Relaxed surfaces of SrGa12O19 (P63/mmc)

Miller indices refer to the conventional cell with roughly a = 5.8 Å, c = 22.8 Å. A slab's termination, or an adsorbate's site, needn't be the most stable one. Unless it was free, the lattice is the bulk crystal's, which may come from another functional.

A (10-10) slab with CO added as an adsorbate (1 C, 48 Ga, 77 O and 4 Sr atoms), relaxed in r2SCAN with the first 90 atoms held:
130
Lattice="5.7988 0 0 0 22.7779 0 0 0 27.1179" pbc="T T F"
Sr 3.267 5.694 6.519
O 0.084 5.694 6.737
O 2.077 3.603 7.15
O 2.077 7.786 7.15
O 5.099 2.579 7.326
O 5.099 8.81 7.326
Ga 0.407 4.251 7.97
Ga 0.407 7.138 7.97
Ga 3.31 2.678 8.069
Ga 3.31 8.711 8.069
Ga 5.76 0.876 8.175
Ga 5.76 10.513 8.175
O 5.776 12.534 8.18
O 5.776 21.632 8.18
O 2.892 12.762 8.299
O 2.892 21.405 8.299
O 4.282 5.694 8.689
O 1.565 1.205 8.994
O 1.565 10.184 8.994
Ga 1.375 13.668 9.008
Ga 4.405 13.682 9.012
Ga 1.375 20.499 9.008
Ga 4.405 20.484 9.012
O 4.178 1.165 9.107
O 1.227 5.694 9.075
O 4.178 10.224 9.107
Ga 2.899 0 9.798
O 0 3.422 9.843
O 2.899 3.42 9.798
Ga 2.899 5.694 9.798
O 0 7.967 9.843
O 2.899 7.969 9.798
Ga 2.899 11.389 9.798
O 0 14.811 9.753
O 2.899 14.809 9.798
Ga 2.899 17.083 9.798
O 0 19.356 9.753
O 2.899 19.358 9.798
Ga 1.437 2.495 10.642
Ga 4.362 2.495 10.642
Ga 1.437 8.894 10.642
Ga 4.362 8.894 10.642
O 1.548 12.586 10.578
O 4.251 12.586 10.578
O 1.548 21.58 10.578
O 4.251 21.58 10.578
O 1.314 17.083 10.713
O 4.485 17.083 10.713
O 2.899 1.198 11.359
O 2.899 10.191 11.359
O 0 1.259 11.472
Sr 0 5.694 11.472
O 0 10.13 11.472
Ga 0 12.01 11.472
Ga 2.899 13.884 11.487
Ga 0 15.716 11.472
Ga 0 18.451 11.472
Ga 2.899 20.283 11.487
Ga 0 22.157 11.472
O 2.899 5.694 11.629
O 1.411 3.422 12.286
O 4.388 3.422 12.286
O 1.411 7.967 12.286
O 4.388 7.967 12.286
O 1.489 14.811 12.331
O 4.31 14.811 12.331
O 1.489 19.356 12.331
O 4.31 19.356 12.331
O 0 17.083 12.989
Ga 2.899 0.621 13.146
Ga 0 2.495 13.131
Ga 2.899 4.327 13.146
Ga 2.899 7.062 13.146
Ga 0 8.894 13.131
Ga 2.899 10.768 13.146
O 2.899 12.648 13.146
Sr 2.899 17.083 13.146
O 2.899 21.519 13.146
O 0 12.586 13.259
O 0 21.58 13.259
O 1.586 5.694 13.904
O 4.213 5.694 13.904
O 1.352 1.198 14.04
O 4.447 1.198 14.04
O 1.352 10.191 14.04
O 4.447 10.191 14.04
Ga 1.462 13.884 13.976
Ga 4.336 13.884 13.976
Ga 1.462 20.283 13.976
Ga 4.336 20.283 13.976
Ga 0 5.578 14.654
O 2.908 14.832 14.778
Ga 5.775 16.773 14.798
O 5.791 3.564 14.947
O 5.796 7.828 14.938
Ga 5.789 11.396 14.925
O 5.769 14.746 14.852
O 0.076 19.432 14.871
O 2.913 19.438 14.877
Ga 5.712 22.77 14.891
O 2.902 7.971 14.984
O 2.887 3.382 15.07
O 1.39 12.523 15.441
O 4.159 17.28 15.396
O 1.281 21.697 15.536
Ga 1.483 9.026 15.613
Ga 4.308 9.032 15.627
O 4.408 21.619 15.616
Ga 1.493 2.28 15.658
Ga 4.276 2.305 15.673
O 4.444 12.565 15.792
O 1.33 16.785 15.955
O 5.773 1.396 16.336
O 5.797 9.999 16.315
Ga 3.082 16.147 16.43
O 2.877 1.181 16.531
O 2.888 10.078 16.501
Ga 2.78 11.937 16.495
Ga 2.856 22.058 16.485
Ga 0.55 20.198 16.574
Ga 5.554 13.961 16.674
Ga 3.448 18.943 16.763
O 4.43 15.21 17.334
O 2.303 20.453 17.389
O 5.125 19.346 17.549
O 2.899 17.531 17.787
O 2.267 12.904 18.009
C 1.339 13.829 17.969
Sr 0.24 17.038 18.156
O 1.376 14.788 18.747

A (10-10) slab with CO added as an adsorbate (1 C, 48 Ga, 77 O and 4 Sr atoms), relaxed in r2SCAN with the first 90 atoms held:
130
Lattice="5.7988 0 0 0 22.7779 0 0 0 27.1179" pbc="T T F"
Sr 3.267 5.694 6.519
O 0.084 5.694 6.737
O 2.077 3.603 7.15
O 2.077 7.786 7.15
O 5.099 2.579 7.326
O 5.099 8.81 7.326
Ga 0.407 4.251 7.97
Ga 0.407 7.138 7.97
Ga 3.31 2.678 8.069
Ga 3.31 8.711 8.069
Ga 5.76 0.876 8.175
Ga 5.76 10.513 8.175
O 5.776 12.534 8.18
O 5.776 21.632 8.18
O 2.892 12.762 8.299
O 2.892 21.405 8.299
O 4.282 5.694 8.689
O 1.565 1.205 8.994
O 1.565 10.184 8.994
Ga 1.375 13.668 9.008
Ga 4.405 13.682 9.012
Ga 1.375 20.499 9.008
Ga 4.405 20.484 9.012
O 4.178 1.165 9.107
O 1.227 5.694 9.075
O 4.178 10.224 9.107
Ga 2.899 0 9.798
O 0 3.422 9.843
O 2.899 3.42 9.798
Ga 2.899 5.694 9.798
O 0 7.967 9.843
O 2.899 7.969 9.798
Ga 2.899 11.389 9.798
O 0 14.811 9.753
O 2.899 14.809 9.798
Ga 2.899 17.083 9.798
O 0 19.356 9.753
O 2.899 19.358 9.798
Ga 1.437 2.495 10.642
Ga 4.362 2.495 10.642
Ga 1.437 8.894 10.642
Ga 4.362 8.894 10.642
O 1.548 12.586 10.578
O 4.251 12.586 10.578
O 1.548 21.58 10.578
O 4.251 21.58 10.578
O 1.314 17.083 10.713
O 4.485 17.083 10.713
O 2.899 1.198 11.359
O 2.899 10.191 11.359
O 0 1.259 11.472
Sr 0 5.694 11.472
O 0 10.13 11.472
Ga 0 12.01 11.472
Ga 2.899 13.884 11.487
Ga 0 15.716 11.472
Ga 0 18.451 11.472
Ga 2.899 20.283 11.487
Ga 0 22.157 11.472
O 2.899 5.694 11.629
O 1.411 3.422 12.286
O 4.388 3.422 12.286
O 1.411 7.967 12.286
O 4.388 7.967 12.286
O 1.489 14.811 12.331
O 4.31 14.811 12.331
O 1.489 19.356 12.331
O 4.31 19.356 12.331
O 0 17.083 12.989
Ga 2.899 0.621 13.146
Ga 0 2.495 13.131
Ga 2.899 4.327 13.146
Ga 2.899 7.062 13.146
Ga 0 8.894 13.131
Ga 2.899 10.768 13.146
O 2.899 12.648 13.146
Sr 2.899 17.083 13.146
O 2.899 21.519 13.146
O 0 12.586 13.259
O 0 21.58 13.259
O 1.586 5.694 13.904
O 4.213 5.694 13.904
O 1.352 1.198 14.04
O 4.447 1.198 14.04
O 1.352 10.191 14.04
O 4.447 10.191 14.04
Ga 1.462 13.884 13.976
Ga 4.336 13.884 13.976
Ga 1.462 20.283 13.976
Ga 4.336 20.283 13.976
Ga 0 5.833 14.655
O 2.915 14.763 14.847
Ga 5.793 17.318 14.794
O 2.912 19.335 14.782
O 5.781 19.368 14.801
O 5.795 3.539 14.932
O 5.791 7.838 14.949
Ga 5.714 11.411 14.898
O 0.078 14.776 14.85
Ga 5.779 22.773 14.923
O 2.899 3.411 14.992
O 2.887 8.018 15.099
O 4.165 16.901 15.446
O 1.299 21.562 15.542
Ga 1.484 2.344 15.622
Ga 4.299 2.337 15.632
O 1.266 12.514 15.552
O 4.409 12.579 15.598
Ga 1.496 9.132 15.668
Ga 4.271 9.108 15.681
O 4.446 21.577 15.744
O 1.382 17.337 15.903
O 5.792 1.373 16.322
O 5.773 10.015 16.339
Ga 3.11 18.128 16.422
O 2.88 1.259 16.466
O 2.876 10.261 16.52
Ga 2.858 12.172 16.476
Ga 5.667 20.227 16.549
Ga 0.577 14.066 16.569
Ga 2.783 22.153 16.623
Ga 3.474 15.36 16.736
O 4.522 19.039 17.305
O 2.332 13.817 17.356
O 5.158 14.949 17.533
O 2.907 16.77 17.807
O 1.29 20 17.791
Sr 0.337 17.241 18.117
C 2.231 20.926 18.165
O 2.693 20.923 19.271

A (10-10) slab with CO added as an adsorbate (1 C, 48 Ga, 77 O and 4 Sr atoms), relaxed in HSE06+D4 with the first 90 atoms held:
130
Lattice="5.7988 0 0 0 22.7779 0 0 0 27.1179" pbc="T T F"
Sr 3.267 5.694 6.519
O 0.084 5.694 6.737
O 2.077 3.603 7.15
O 2.077 7.786 7.15
O 5.099 2.579 7.326
O 5.099 8.81 7.326
Ga 0.407 4.251 7.97
Ga 0.407 7.138 7.97
Ga 3.31 2.678 8.069
Ga 3.31 8.711 8.069
Ga 5.76 0.876 8.175
Ga 5.76 10.513 8.175
O 5.776 12.534 8.18
O 5.776 21.632 8.18
O 2.892 12.762 8.299
O 2.892 21.405 8.299
O 4.282 5.694 8.689
O 1.565 1.205 8.994
O 1.565 10.184 8.994
Ga 1.375 13.668 9.008
Ga 4.405 13.682 9.012
Ga 1.375 20.499 9.008
Ga 4.405 20.484 9.012
O 4.178 1.165 9.107
O 1.227 5.694 9.075
O 4.178 10.224 9.107
Ga 2.899 0 9.798
O 0 3.422 9.843
O 2.899 3.42 9.798
Ga 2.899 5.694 9.798
O 0 7.967 9.843
O 2.899 7.969 9.798
Ga 2.899 11.389 9.798
O 0 14.811 9.753
O 2.899 14.809 9.798
Ga 2.899 17.083 9.798
O 0 19.356 9.753
O 2.899 19.358 9.798
Ga 1.437 2.495 10.642
Ga 4.362 2.495 10.642
Ga 1.437 8.894 10.642
Ga 4.362 8.894 10.642
O 1.548 12.586 10.578
O 4.251 12.586 10.578
O 1.548 21.58 10.578
O 4.251 21.58 10.578
O 1.314 17.083 10.713
O 4.485 17.083 10.713
O 2.899 1.198 11.359
O 2.899 10.191 11.359
O 0 1.259 11.472
Sr 0 5.694 11.472
O 0 10.13 11.472
Ga 0 12.01 11.472
Ga 2.899 13.884 11.487
Ga 0 15.716 11.472
Ga 0 18.451 11.472
Ga 2.899 20.283 11.487
Ga 0 22.157 11.472
O 2.899 5.694 11.629
O 1.411 3.422 12.286
O 4.388 3.422 12.286
O 1.411 7.967 12.286
O 4.388 7.967 12.286
O 1.489 14.811 12.331
O 4.31 14.811 12.331
O 1.489 19.356 12.331
O 4.31 19.356 12.331
O 0 17.083 12.989
Ga 2.899 0.621 13.146
Ga 0 2.495 13.131
Ga 2.899 4.327 13.146
Ga 2.899 7.062 13.146
Ga 0 8.894 13.131
Ga 2.899 10.768 13.146
O 2.899 12.648 13.146
Sr 2.899 17.083 13.146
O 2.899 21.519 13.146
O 0 12.586 13.259
O 0 21.58 13.259
O 1.586 5.694 13.904
O 4.213 5.694 13.904
O 1.352 1.198 14.04
O 4.447 1.198 14.04
O 1.352 10.191 14.04
O 4.447 10.191 14.04
Ga 1.462 13.884 13.976
Ga 4.336 13.884 13.976
Ga 1.462 20.283 13.976
Ga 4.336 20.283 13.976
Ga 0 5.486 14.615
O 5.769 14.741 14.837
O 2.909 14.829 14.768
Ga 5.764 16.75 14.78
O 5.792 3.542 14.924
O 5.796 7.873 14.907
Ga 5.79 11.396 14.911
O 0.075 19.445 14.86
O 2.913 19.451 14.873
Ga 5.712 22.762 14.871
O 2.902 7.978 14.965
O 2.887 3.364 15.07
O 4.148 17.282 15.348
O 1.388 12.526 15.421
O 1.277 21.695 15.52
Ga 1.498 2.254 15.65
Ga 1.479 9.031 15.591
Ga 4.313 9.036 15.603
O 4.406 21.62 15.592
Ga 4.265 2.275 15.665
O 4.442 12.574 15.766
O 1.326 16.776 15.917
O 5.772 1.391 16.319
O 5.796 10.013 16.301
Ga 3.083 16.151 16.389
O 2.875 1.16 16.516
O 2.889 10.081 16.47
Ga 2.781 11.932 16.46
Ga 2.855 22.04 16.457
Ga 0.552 20.191 16.553
Ga 5.544 13.959 16.651
Ga 3.451 18.941 16.737
O 4.444 15.234 17.289
O 2.299 20.451 17.36
O 5.126 19.335 17.516
O 2.876 17.533 17.737
C 1.338 13.821 17.926
O 2.259 12.901 17.964
Sr 0.278 17.034 18.11
O 1.383 14.783 18.691

A (10-10) slab (72 Ga, 114 O and 6 Sr atoms), relaxed in r2SCAN:
192
Lattice="5.7988 0 0 0 22.7779 0 0 0 32.1398" pbc="T T F"
Sr 2.899 5.694 7.804
O 0 5.694 7.869
O 1.466 3.346 8.317
O 4.333 3.346 8.317
O 1.466 8.042 8.317
O 4.333 8.042 8.317
Ga 0 4.261 9.057
Ga 0 7.128 9.057
Ga 2.899 2.77 9.16
Ga 2.899 8.619 9.16
O 0 12.83 9.409
O 0 21.337 9.409
Ga 0 0.365 9.646
Ga 0 11.024 9.646
O 2.899 12.934 9.62
O 2.899 21.233 9.62
O 1.567 1.052 10.168
O 4.231 1.052 10.168
O 1.338 5.694 10.158
O 4.461 5.694 10.158
O 1.567 10.337 10.168
O 4.231 10.337 10.168
Ga 1.416 13.881 10.325
Ga 4.383 13.881 10.325
Ga 1.416 20.286 10.325
Ga 4.383 20.286 10.325
Ga 2.899 11.472 10.947
O 0 14.93 10.913
O 0 19.237 10.913
Ga 2.899 22.694 10.947
O 0 3.313 10.964
O 2.899 3.33 10.975
Ga 2.899 5.694 11.011
O 0 8.075 10.964
O 2.899 8.059 10.975
O 2.899 15.097 10.978
O 2.899 19.07 10.978
Ga 2.899 17.083 11.411
Ga 1.436 2.452 11.781
Ga 4.363 2.452 11.781
Ga 1.436 8.937 11.781
Ga 4.363 8.937 11.781
O 1.541 12.68 11.894
O 4.258 12.68 11.894
O 1.541 21.487 11.894
O 4.258 21.487 11.894
O 1.311 17.083 12.218
O 4.488 17.083 12.218
Sr 0 5.694 12.341
O 2.899 1.112 12.525
O 2.899 10.277 12.525
O 0 1.183 12.661
O 0 10.206 12.661
O 2.899 5.694 12.844
Ga 0 12.055 12.803
Ga 2.899 13.891 12.829
Ga 0 15.746 12.825
Ga 0 18.421 12.825
Ga 2.899 20.276 12.829
Ga 0 22.112 12.803
O 1.426 3.367 13.446
O 4.372 3.367 13.446
O 1.426 8.022 13.446
O 4.372 8.022 13.446
O 1.479 14.8 13.639
O 4.32 14.8 13.639
O 1.479 19.367 13.639
O 4.32 19.367 13.639
Ga 2.899 0.62 14.337
Ga 0 2.486 14.29
Ga 2.899 4.323 14.279
Ga 2.899 7.066 14.279
Ga 0 8.903 14.29
Ga 2.899 10.769 14.337
O 2.899 12.659 14.435
O 0 17.083 14.395
O 2.899 21.508 14.435
O 0 12.618 14.568
O 0 21.549 14.568
Sr 2.899 17.083 14.66
O 1.615 5.694 15.095
O 4.184 5.694 15.095
O 1.351 1.18 15.242
O 4.448 1.18 15.242
O 1.351 10.209 15.242
O 4.448 10.209 15.242
Ga 1.463 13.885 15.313
Ga 4.335 13.885 15.313
Ga 1.463 20.282 15.313
Ga 4.335 20.282 15.313
Ga 0 5.694 15.92
O 0 3.408 15.984
O 2.899 3.421 16.04
O 0 7.981 15.984
O 2.899 7.968 16.04
Ga 0 0 16.07
Ga 0 11.389 16.07
O 2.899 14.81 16.099
O 2.899 19.357 16.099
O 0 14.797 16.156
Ga 0 17.083 16.219
O 0 19.37 16.156
Ga 1.463 2.496 16.826
Ga 4.335 2.496 16.826
Ga 1.463 8.893 16.826
Ga 4.335 8.893 16.826
O 1.351 12.569 16.898
O 4.448 12.569 16.898
O 1.351 21.598 16.898
O 4.448 21.598 16.898
O 1.615 17.083 17.045
O 4.184 17.083 17.045
Sr 2.899 5.694 17.48
O 0 1.229 17.572
O 0 10.16 17.572
O 2.899 1.27 17.705
O 0 5.694 17.745
O 2.899 10.119 17.705
Ga 2.899 12.009 17.803
Ga 0 13.875 17.85
Ga 0 20.292 17.85
Ga 2.899 22.158 17.803
Ga 2.899 15.712 17.861
Ga 2.899 18.455 17.861
O 1.479 3.411 18.501
O 4.32 3.411 18.501
O 1.479 7.978 18.501
O 4.32 7.978 18.501
O 1.426 14.756 18.694
O 4.372 14.756 18.694
O 1.426 19.411 18.694
O 4.372 19.411 18.694
Ga 0 0.666 19.337
Ga 2.899 2.502 19.311
Ga 0 4.357 19.315
Ga 0 7.032 19.315
Ga 2.899 8.887 19.311
Ga 0 10.723 19.337
O 2.899 17.083 19.296
O 0 12.572 19.479
O 0 21.595 19.479
O 2.899 12.501 19.615
O 2.899 21.666 19.615
Sr 0 17.083 19.798
O 1.311 5.694 19.922
O 4.488 5.694 19.922
O 1.541 1.291 20.246
O 4.258 1.291 20.246
O 1.541 10.098 20.246
O 4.258 10.098 20.246
Ga 1.436 13.841 20.359
Ga 4.363 13.841 20.359
Ga 1.436 20.326 20.359
Ga 4.363 20.326 20.359
Ga 2.899 5.694 20.729
Ga 2.899 17.083 21.129
Ga 2.899 0.083 21.193
O 0 3.541 21.227
O 2.899 3.708 21.162
O 2.899 7.681 21.162
O 0 7.848 21.227
Ga 2.899 11.305 21.193
O 0 14.702 21.176
O 2.899 14.719 21.165
O 2.899 19.448 21.165
O 0 19.464 21.176
Ga 1.416 2.492 21.815
Ga 4.383 2.492 21.815
Ga 1.416 8.897 21.815
Ga 4.383 8.897 21.815
O 1.567 12.441 21.972
O 4.231 12.441 21.972
O 1.338 17.083 21.981
O 4.461 17.083 21.981
O 1.567 21.726 21.972
O 4.231 21.726 21.972
O 2.899 1.545 22.52
O 2.899 9.844 22.52
Ga 0 11.754 22.494
Ga 0 22.413 22.494
O 0 1.441 22.73
O 0 9.948 22.73
Ga 2.899 14.159 22.98
Ga 2.899 20.008 22.98
Ga 0 15.65 23.082
Ga 0 18.517 23.082
O 1.466 14.735 23.823
O 4.333 14.735 23.823
O 1.466 19.431 23.823
O 4.333 19.431 23.823
O 0 17.083 24.271
Sr 2.899 17.083 24.336

A (10-13) slab (72 Ga, 114 O and 6 Sr atoms), relaxed in r2SCAN with the first 72 atoms held:
192
Lattice="5.7988 0 0 2.8994 27.3096 0 0 0 28.8117" pbc="T T F"
O 5.799 3.85 11.925
Sr 5.799 1.056 12.03
Ga 5.799 7.134 12.036
O 2.899 0.969 12.161
Ga 5.799 10.648 12.371
O 1.548 6.16 12.464
O 4.251 6.16 12.464
Ga 5.799 14.249 12.728
Ga 5.799 20.327 12.734
Ga 5.799 26.301 12.672
Ga 1.437 4.182 13.103
Ga 4.362 4.182 13.103
O 2.899 8.588 13.134
O 5.799 8.702 13.073
Ga 2.899 12.185 13.37
O 1.586 13.744 13.492
O 4.213 13.744 13.492
O 1.411 10.956 13.587
O 4.388 10.956 13.587
O 2.899 21.907 13.643
O 2.899 24.621 13.568
O 5.799 24.598 13.606
Ga 2.899 6.729 13.775
Ga 4.336 17.383 13.789
Ga 7.261 17.383 13.789
O 2.899 18.872 13.779
O 5.799 21.895 13.772
Ga 4.362 23.384 13.761
Ga 7.236 23.384 13.761
O 2.899 16.169 13.944
O 5.799 18.86 13.907
O 1.411 2.502 13.963
O 4.388 2.502 13.963
O 5.799 16.146 13.983
O 4.485 27.023 14.059
O 7.113 27.023 14.059
Ga 2.899 1.273 14.181
O 2.899 4.869 14.416
Ga 1.437 9.275 14.447
Ga 4.362 9.275 14.447
O 5.799 4.755 14.477
Ga 2.899 20.44 14.816
Ga 2.899 26.518 14.822
Ga 2.899 14.466 14.879
O 1.548 7.297 15.087
O 4.251 7.297 15.087
Ga 5.799 2.809 15.179
O 2.899 12.488 15.39
Ga 5.799 6.323 15.514
Sr 5.799 12.402 15.521
O 5.799 9.608 15.625
O 4.388 23.25 15.644
O 7.21 23.25 15.644
O 2.899 9.581 15.662
Ga 5.799 22.01 15.837
Ga 5.799 15.986 15.902
O 4.447 17.569 15.86
O 7.15 17.569 15.86
Ga 5.799 18.998 15.87
O 4.447 20.428 15.879
O 7.15 20.428 15.879
O 2.899 1.079 16.114
O 5.799 1.106 16.077
O 4.388 14.747 16.095
O 7.21 14.747 16.095
Ga 2.899 4.364 16.225
Sr 5.799 25.595 16.219
O 2.899 25.508 16.35
Ga 2.899 7.878 16.56
O 1.352 3.39 16.652
O 4.447 3.39 16.652
Ga 2.899 23.531 16.86
O 2.899 6.433 7.733
O 5.799 6.468 7.7
O 5.799 3.324 8.055
Sr 2.899 4.056 8.063
Ga 2.899 13.368 8.124
O 1.372 8.908 8.285
O 4.427 8.908 8.285
Ga 2.899 9.755 8.28
Ga 1.434 6.925 8.737
Ga 4.365 6.925 8.737
Ga 5.799 1.658 8.783
O 2.899 11.541 8.784
O 2.899 27.135 8.776
O 5.799 11.347 9.124
Ga 2.899 17.173 9.188
O 5.799 27.227 9.215
O 1.481 13.767 9.289
O 4.318 13.767 9.289
O 4.523 16.48 9.264
O 7.075 16.48 9.264
O 5.799 24.667 9.338
Ga 5.799 14.882 9.417
Ga 5.799 9.457 9.503
Ga 4.364 26.001 9.504
Ga 7.233 26.001 9.504
O 5.799 19.049 9.633
O 5.799 21.622 9.6
O 2.899 24.767 9.646
O 2.899 18.932 9.681
O 2.899 21.438 9.695
O 1.487 5.202 9.759
O 4.311 5.202 9.759
Ga 4.416 20.336 9.755
Ga 7.182 20.336 9.755
O 1.327 2.198 9.998
O 4.472 2.198 9.998
Ga 5.799 4.053 9.98
O 5.799 7.648 10.233
Ga 1.414 11.967 10.232
Ga 4.385 11.967 10.232
O 2.899 7.49 10.28
Ga 2.899 1.425 10.419
Ga 5.799 23.286 10.505
Ga 5.799 17.331 10.637
O 1.392 10.081 10.934
O 4.407 10.081 10.934
Ga 2.899 5.609 10.992
O 5.799 15.327 11.245
Ga 2.899 9.011 11.333
O 2.899 12.453 11.357
O 4.318 26.089 11.437
O 7.28 26.089 11.437
O 5.799 12.472 11.529
Sr 2.899 14.959 11.526
Ga 2.899 21.889 11.619
Ga 2.899 24.849 11.586
O 4.242 20.32 11.708
O 7.355 20.32 11.708
O 4.284 23.193 11.674
O 7.314 23.193 11.674
Ga 2.899 18.839 11.802
O 2.899 3.953 11.926
O 4.298 17.555 11.85
O 7.3 17.555 11.85
Ga 2.899 11.319 16.796
Ga 2.899 17.594 16.909
Ga 1.416 1.522 17.309
Ga 4.382 1.522 17.309
O 5.799 5.816 17.323
O 2.899 5.926 17.264
Ga 5.799 9.37 17.584
O 1.306 11.108 17.616
O 4.493 11.108 17.616
O 2.899 21.829 17.663
O 1.506 8.223 17.755
O 4.293 8.223 17.755
O 5.799 19.179 17.845
O 5.799 21.879 17.798
O 2.899 19.136 17.892
Ga 4.331 14.734 17.993
Ga 7.267 14.734 17.993
O 5.799 16.182 17.986
Ga 5.799 3.991 18.081
O 2.899 16.157 18.076
Ga 4.294 20.583 18.054
Ga 7.303 20.583 18.054
O 2.899 13.509 18.197
Ga 2.899 25.897 18.195
O 4.238 24.35 18.282
O 7.359 24.35 18.282
O 4.376 27.032 18.296
O 7.222 27.032 18.296
O 5.799 13.575 18.379
O 5.799 2.11 18.477
Ga 5.799 23.532 18.576
O 2.899 1.956 18.768
Ga 1.44 6.525 18.769
Ga 4.358 6.525 18.769
Ga 5.799 11.566 19.077
Ga 5.799 17.755 19.171
Ga 2.899 3.747 19.291
O 1.36 4.563 19.298
O 4.439 4.563 19.298
Ga 2.899 0.157 19.398
O 5.799 9.782 19.473
Sr 2.899 9.376 19.623
O 2.899 6.999 19.805
O 5.799 6.965 19.84
O 4.263 20.455 19.88
O 7.335 20.455 19.88
Ga 2.899 16.337 20.039
Ga 2.899 19.203 20
Ga 2.899 13.244 20.064
O 4.198 17.718 20.129
O 7.399 17.718 20.129
O 1.596 14.909 20.184
O 4.203 14.909 20.184
O 4.493 12.364 20.443
O 7.105 12.364 20.443
Ga 5.799 13.812 20.374

A (10-12) slab (72 Ga, 114 O and 6 Sr atoms), relaxed in r2SCAN:
192
Lattice="5.7988 0 0 0 24.8941 0 0 0 32.5358" pbc="T T F"
O 2.899 12.249 8.393
Ga 2.899 10.878 9.526
Ga 2.899 13.616 9.644
O 0 18.165 9.552
O 2.899 18.022 9.732
Ga 1.418 16.859 9.989
Ga 4.381 16.859 9.989
O 2.899 15.507 10.068
O 0 15.658 10.108
O 0 2.728 10.311
O 2.899 2.927 10.312
Ga 2.899 6.258 10.306
O 1.37 5.394 10.424
O 4.429 5.394 10.424
O 2.899 8.051 10.529
O 1.42 10.412 10.453
O 4.379 10.412 10.453
O 1.319 13.137 10.482
O 4.479 13.137 10.482
Ga 0 11.652 10.647
Ga 0 19.668 10.561
O 1.417 23.264 10.709
O 4.382 23.264 10.709
O 0 7.966 10.787
Sr 2.899 0.668 10.901
Ga 1.388 3.543 11.135
Ga 4.411 3.543 11.135
Ga 2.899 22.42 11.221
O 1.542 20.169 11.3
O 4.257 20.169 11.3
Ga 0 6.196 11.493
Ga 0 14.16 11.495
Ga 2.899 18.84 11.51
Ga 1.473 8.799 11.641
Ga 4.326 8.799 11.641
O 1.539 17.332 11.909
O 4.259 17.332 11.909
Ga 0 23.345 11.956
Ga 2.899 15.855 12.317
O 0 4.542 12.547
O 0 12.2 12.455
O 1.48 2.105 12.593
O 4.318 2.105 12.593
O 2.899 4.457 12.7
Sr 2.899 12.222 12.731
O 1.474 14.685 12.65
O 4.325 14.685 12.65
O 1.383 7.058 12.829
O 4.416 7.058 12.829
O 2.899 9.541 12.77
O 0 9.446 12.93
Ga 0 17.506 13.011
O 0 21.82 13.028
O 2.899 21.858 12.966
Ga 0 1.127 13.225
O 1.267 24.398 13.181
O 4.532 24.398 13.181
Ga 2.899 6.14 13.415
Ga 1.462 20.709 13.386
Ga 4.337 20.709 13.386
O 2.899 19.232 13.482
O 0 19.256 13.645
Ga 2.899 2.806 13.651
Ga 0 11.085 13.899
Ga 0 7.831 14.06
Ga 2.899 24.378 14.101
O 2.899 16.288 14.258
Ga 0 4.4 14.374
O 0 16.298 14.393
Ga 1.46 14.802 14.561
Ga 4.339 14.802 14.561
Ga 2.899 9.541 14.786
O 1.603 11.126 14.803
O 4.196 11.126 14.803
O 2.899 1.228 14.939
O 2.899 13.626 14.897
O 0 13.696 14.965
Ga 2.899 18.042 14.953
O 0 1.138 15.088
O 1.535 3.528 15.081
O 4.264 3.528 15.081
O 0 6.118 15.184
O 2.899 6.037 15.312
O 1.404 8.433 15.256
O 4.395 8.433 15.256
O 1.43 20.94 15.267
O 4.368 20.94 15.267
Sr 0 23.421 15.522
O 2.899 23.353 15.622
Ga 0 19.793 15.694
O 1.358 18.197 15.989
O 4.441 18.197 15.989
Ga 1.438 1.783 16.143
Ga 4.361 1.783 16.143
Ga 2.899 12.03 16.133
Ga 2.899 4.342 16.268
Ga 0 16.789 16.268
Ga 1.438 6.902 16.392
Ga 4.361 6.902 16.392
Ga 2.899 21.548 16.403
O 1.358 15.382 16.547
O 4.441 15.382 16.547
Ga 0 13.786 16.842
O 2.899 10.226 16.914
Sr 0 10.158 17.014
O 2.899 2.648 17.224
O 1.404 0.251 17.28
O 4.395 0.251 17.28
O 1.43 12.639 17.269
O 4.368 12.639 17.269
O 0 2.567 17.352
O 0 7.546 17.448
O 1.535 5.157 17.455
O 4.264 5.157 17.455
O 2.899 7.456 17.597
Ga 2.899 15.537 17.582
O 0 19.883 17.571
O 2.899 19.953 17.639
O 1.603 22.453 17.733
O 4.196 22.453 17.733
Ga 2.899 24.038 17.75
Ga 1.46 18.777 17.975
Ga 4.339 18.777 17.975
O 0 17.28 18.143
Ga 0 4.285 18.162
O 2.899 17.291 18.278
Ga 2.899 9.201 18.435
Ga 0 0.854 18.476
Ga 0 22.493 18.637
Ga 2.899 5.879 18.884
O 0 14.322 18.89
Ga 2.899 2.544 19.121
Ga 1.462 12.87 19.15
Ga 4.337 12.87 19.15
O 2.899 14.347 19.054
Ga 0 7.557 19.311
O 1.267 9.181 19.355
O 4.532 9.181 19.355
O 0 11.758 19.508
Ga 0 16.073 19.524
O 2.899 11.721 19.57
O 0 24.132 19.606
O 1.383 1.626 19.707
O 4.416 1.626 19.707
O 2.899 4.228 19.836
Sr 2.899 21.356 19.805
O 2.899 24.037 19.766
O 1.48 6.579 19.943
O 4.318 6.579 19.943
O 1.474 18.894 19.886
O 4.325 18.894 19.886
O 0 4.143 19.989
O 0 21.379 20.081
Ga 2.899 17.723 20.218
Ga 0 10.233 20.58
O 1.539 16.247 20.627
O 4.259 16.247 20.627
Ga 1.473 24.78 20.895
Ga 4.326 24.78 20.895
Ga 0 2.489 21.043
Ga 2.899 14.738 21.026
Ga 0 19.418 21.04
O 1.542 13.41 21.236
O 4.257 13.41 21.236
Ga 2.899 11.158 21.315
Ga 1.388 5.141 21.401
Ga 4.411 5.141 21.401
Sr 2.899 8.016 21.635
O 0 0.719 21.748
O 1.417 10.314 21.827
O 4.382 10.314 21.827
Ga 0 21.927 21.889
O 2.899 0.634 22.006
Ga 0 13.911 21.975
O 1.37 3.291 22.111
O 4.429 3.291 22.111
O 1.319 20.442 22.053
O 4.479 20.442 22.053
O 1.42 23.166 22.083
O 4.379 23.166 22.083
Ga 2.899 2.426 22.23
O 2.899 5.758 22.223
O 0 5.957 22.224
O 0 17.921 22.427
Ga 1.418 16.72 22.547
Ga 4.381 16.72 22.547
O 2.899 18.072 22.468
O 2.899 15.557 22.804
Ga 2.899 19.963 22.892
O 0 15.414 22.984
Ga 2.899 22.701 23.01
O 2.899 21.329 24.143
